Relaxed point defects in AsKLa2Se2 (P-3m1)

Each is one defect in a periodic cell, named by the atoms that it adds and removes. Nearby atoms may have rearranged, and its site needn't be the most stable one. Unless it was free, the lattice is the bulk crystal's, which may come from another functional.

One Se vacancy (As12K12La24Se23, net moment 1.1 μB), relaxed in r2SCAN+rVV10:
71
Lattice="0 0 11.1097 13.1952 7.6183 11.1097 -13.1952 7.6183 11.1097" pbc="T T T"
Se -2.194 1.273 3.437
Se 2.194 1.273 3.437
Se -4.355 2.528 7.703
Se 4.355 2.528 7.703
La -4.397 5.078 9.332
La 4.397 5.078 9.332
La 0 5.149 9.404
As 0 0.004 11.11
As -6.598 3.811 11.109
As -2.196 3.807 11.11
As 2.196 3.807 11.11
As 6.598 3.811 11.109
As -4.4 7.618 11.109
As 0 7.609 11.115
As 4.4 7.618 11.109
La -4.407 2.544 12.915
La 0 2.539 12.901
La 4.407 2.544 12.915
La -6.596 6.347 12.902
La 6.596 6.347 12.902
La -2.207 6.353 12.915
La 2.207 6.353 12.915
Se -8.795 5.079 14.527
Se -4.404 5.082 14.535
Se 0 5.073 14.546
Se 4.404 5.082 14.535
Se 8.795 5.079 14.527
Se -6.597 8.886 14.527
Se -2.198 8.89 14.527
Se 2.198 8.89 14.527
Se 6.597 8.886 14.527
K -2.242 3.834 16.635
K 2.242 3.834 16.635
K -8.785 7.611 16.668
K -4.394 7.619 16.67
K 0 7.632 16.668
K 4.394 7.619 16.67
K 8.785 7.611 16.668
K -6.599 11.424 16.67
K -2.202 11.43 16.67
K 2.202 11.43 16.67
K 6.599 11.424 16.67
Se -6.594 6.346 18.811
Se -2.167 6.317 18.813
Se 2.167 6.317 18.813
Se 6.594 6.346 18.811
Se -11.008 6.392 18.813
Se 11.008 6.392 18.813
Se -4.398 10.158 18.799
Se 0 10.162 18.811
Se 4.398 10.158 18.799
La -6.59 8.889 20.43
La -2.204 8.894 20.43
La 2.204 8.894 20.43
La 6.59 8.889 20.43
La -4.401 12.69 20.43
La 0 12.699 20.441
La 4.401 12.69 20.43
La -10.935 8.853 20.514
La 10.935 8.853 20.514
As -8.805 7.623 22.225
As 8.805 7.623 22.225
As -2.198 11.426 22.219
As 2.198 11.426 22.219
La -4.398 10.158 24.009
La 0 10.16 24.012
La 4.398 10.158 24.009
La -2.199 13.957 24.025
La 2.199 13.957 24.025
Se 0 12.691 25.645
K 0 15.187 27.744
